Relaxed structures: P63/mmc Ti(10-10) on Pmn21 WTe2(001)

8 cells of Ti(10-10) on 5 of WTe2(001), with [1-21-6] along [2-10]; the film is strained by +4.6% and −3.5% in the plane and −1.3% along its normal. The learned potential PET-MAD placed the film on the substrate, for up to three pairs of terminations. DFT then relaxed up to 6 Å on each side of the interface, with the rest of the substrate held and the rest of the film rigid, and the same atoms of each slab alone.

The interface (Te40Ti80W20), relaxed in r2SCAN+rVV10:
140
Lattice="-6.9933 6.2794 0 -10.4899 -6.2794 0 0 0 38.4" pbc="T T F"
Te -12.23 -4.402 7.412
Te -8.733 -4.402 7.412
Te -12.23 1.878 7.412
Te -8.733 1.878 7.412
Te -5.237 1.878 7.412
Te -13.983 -1.291 8.019
Te -10.486 -1.291 8.019
Te -6.99 -1.291 8.019
Te -3.493 -1.291 8.019
Te -6.99 4.989 8.019
W -10.483 -3.774 9.387
W -6.987 -3.774 9.387
W -10.483 2.506 9.387
W -6.987 2.506 9.387
W -3.49 2.506 9.387
W -15.736 0.273 9.599
W -12.24 0.273 9.599
W -8.743 0.273 9.599
W -5.247 0.273 9.599
W -1.75 0.273 9.599
Te -12.242 -2.216 10.954
Te -8.746 -2.216 10.954
Te -5.249 -2.216 10.954
Te -8.746 4.063 10.954
Te -5.249 4.063 10.954
Te -10.49 -5.384 11.576
Te -13.986 0.895 11.576
Te -10.49 0.895 11.576
Te -6.993 0.895 11.576
Te -3.497 0.895 11.576
Te -10.49 -2.442 14.567
Te -10.561 3.778 14.613
Te -14.017 -2.564 14.664
Te -6.963 -2.586 14.658
Te -7.017 3.749 14.69
Te -15.786 0.64 15.151
Te -8.773 0.651 15.183
Te -5.258 0.652 15.231
Te -12.232 0.595 15.341
Te -1.741 0.603 15.292
W -8.815 -3.141 16.549
W -12.165 -3.116 16.557
W -8.873 3.13 16.589
W -12.194 3.13 16.68
W -5.265 3.128 16.676
W -14.196 -0.89 16.767
W -10.349 -0.899 16.805
W -7.039 -0.898 16.752
W -3.58 -0.909 16.783
W -6.876 5.396 16.818
Te -14.024 1.553 18.136
Te -7.064 1.553 18.096
Te -10.488 -4.662 18.179
Te -3.446 1.587 18.264
Te -10.431 1.578 18.356
Te -12.299 -1.495 18.656
Te -8.762 4.648 18.743
Te -8.675 -1.678 18.797
Te -5.315 -1.383 18.792
Te -5.242 4.706 18.889
Ti -5.366 2.071 20.435
Ti -5.836 -3.488 20.544
Ti -0.337 0.012 20.511
Ti -8.343 -4.749 20.622
Ti -10.595 -0.535 20.595
Ti -7.947 0.803 20.609
Ti -10.838 -3.513 20.938
Ti -13.496 -2.451 20.908
Ti -3.375 -1.437 20.978
Ti -10.219 2.123 21.237
Ti -7.777 3.572 21.235
Ti -2.816 1.229 21.27
Ti -8.449 -2.117 21.418
Ti -5.863 -0.546 21.442
Ti -15.821 -1.291 21.537
Ti -13.034 0.263 21.495
Ti -9.777 -5.346 23
Ti -11.822 -1.667 22.99
Ti -1.774 -0.744 23.017
Ti -9.302 0.057 23.033
Ti -7.146 -3.957 23.096
Ti -4.668 -2.497 23.058
Ti -6.753 1.65 23.064
Ti -4.274 2.998 23.079
Ti -4.315 0.27 23.645
Ti -12.262 -4.293 23.771
Ti -14.337 -0.485 23.759
Ti -11.752 1.106 23.767
Ti -9.171 2.817 23.794
Ti -9.517 -2.722 23.871
Ti -6.975 -1.136 23.857
Ti -6.506 4.404 23.907
Ti -8.485 -4.719 25.577
Ti -5.863 -3.149 25.577
Ti -13.293 -2.364 25.577
Ti -3.24 -1.579 25.577
Ti -10.671 -0.794 25.577
Ti -0.618 -0.009 25.577
Ti -8.048 0.775 25.577
Ti -5.426 2.345 25.577
Ti -10.889 -3.544 26.313
Ti -8.266 -1.974 26.313
Ti -15.697 -1.189 26.313
Ti -5.644 -0.404 26.313
Ti -13.074 0.381 26.313
Ti -3.022 1.166 26.313
Ti -10.452 1.951 26.313
Ti -7.829 3.52 26.313
Ti -9.806 -5.503 28.073
Ti -7.184 -3.933 28.073
Ti -4.561 -2.363 28.073
Ti -11.992 -1.579 28.073
Ti -1.939 -0.794 28.073
Ti -9.369 -0.009 28.073
Ti -6.747 1.561 28.073
Ti -4.124 3.131 28.073
Ti -12.208 -4.327 28.778
Ti -9.585 -2.757 28.778
Ti -6.963 -1.187 28.778
Ti -14.393 -0.402 28.778
Ti -4.341 0.383 28.778
Ti -11.771 1.168 28.778
Ti -9.149 2.738 28.778
Ti -6.526 4.308 28.778
Ti -8.5 -4.725 30.443
Ti -5.877 -3.156 30.443
Ti -13.308 -2.371 30.443
Ti -3.255 -1.586 30.443
Ti -10.685 -0.801 30.443
Ti -0.633 -0.016 30.443
Ti -8.063 0.769 30.443
Ti -5.441 2.339 30.443
Ti -10.904 -3.548 31.169
Ti -8.281 -1.978 31.169
Ti -15.712 -1.193 31.169
Ti -5.659 -0.408 31.169
Ti -13.089 0.377 31.169
Ti -3.036 1.162 31.169
Ti -10.467 1.947 31.169
Ti -7.844 3.517 31.169

The strained slab of P63/mmc Ti(10-10) alone (Ti80), relaxed in r2SCAN+rVV10:
80
Lattice="-6.9933 6.2794 0 -10.4899 -6.2794 0 0 0 24" pbc="T T F"
Ti -8.617 -5.121 6.688
Ti -5.711 -3.303 6.689
Ti -13.413 -2.792 6.693
Ti -3.372 -1.981 6.688
Ti -10.507 -0.975 6.685
Ti -0.466 -0.163 6.69
Ti -8.168 0.348 6.693
Ti -5.262 2.165 6.686
Ti -10.893 -3.778 7.427
Ti -8.229 -2.317 7.426
Ti -15.682 -1.479 7.402
Ti -5.648 -0.638 7.427
Ti -2.985 0.822 7.426
Ti -10.437 1.661 7.402
Ti -13.059 0.094 7.464
Ti -7.815 3.233 7.464
Ti -7.157 -4.237 9.146
Ti -11.971 -1.858 9.144
Ti -1.911 -1.097 9.146
Ti -6.726 1.281 9.145
Ti -9.784 -5.781 9.153
Ti -4.539 -2.641 9.152
Ti -9.346 -0.317 9.153
Ti -4.102 2.822 9.153
Ti -12.187 -4.617 9.843
Ti -6.942 -1.478 9.843
Ti -9.564 -3.049 9.864
Ti -14.367 -0.69 9.85
Ti -4.319 0.09 9.865
Ti -11.755 0.872 9.852
Ti -9.122 2.45 9.85
Ti -6.51 4.012 9.852
Ti -8.471 -5.01 11.633
Ti -5.848 -3.441 11.633
Ti -13.279 -2.656 11.633
Ti -3.226 -1.871 11.633
Ti -10.656 -1.086 11.633
Ti -0.603 -0.301 11.633
Ti -8.034 0.484 11.633
Ti -5.411 2.054 11.633
Ti -10.874 -3.835 12.369
Ti -8.252 -2.265 12.369
Ti -15.682 -1.48 12.369
Ti -5.629 -0.696 12.369
Ti -13.06 0.089 12.369
Ti -3.007 0.874 12.369
Ti -10.437 1.659 12.369
Ti -7.815 3.229 12.369
Ti -9.792 -5.795 14.129
Ti -7.169 -4.225 14.129
Ti -4.547 -2.655 14.129
Ti -11.977 -1.87 14.129
Ti -1.924 -1.085 14.129
Ti -9.354 -0.3 14.129
Ti -6.732 1.27 14.129
Ti -4.11 2.84 14.129
Ti -12.193 -4.618 14.834
Ti -9.571 -3.048 14.834
Ti -6.948 -1.478 14.834
Ti -14.379 -0.693 14.834
Ti -4.326 0.092 14.834
Ti -11.756 0.876 14.834
Ti -9.134 2.446 14.834
Ti -6.511 4.016 14.834
Ti -8.485 -5.017 16.499
Ti -5.863 -3.447 16.499
Ti -13.293 -2.662 16.499
Ti -3.24 -1.877 16.499
Ti -10.671 -1.092 16.499
Ti -0.618 -0.307 16.499
Ti -8.048 0.478 16.499
Ti -5.426 2.047 16.499
Ti -10.889 -3.839 17.225
Ti -8.267 -2.269 17.225
Ti -15.697 -1.484 17.225
Ti -5.644 -0.699 17.225
Ti -13.075 0.086 17.225
Ti -3.022 0.871 17.225
Ti -10.452 1.656 17.225
Ti -7.83 3.225 17.225
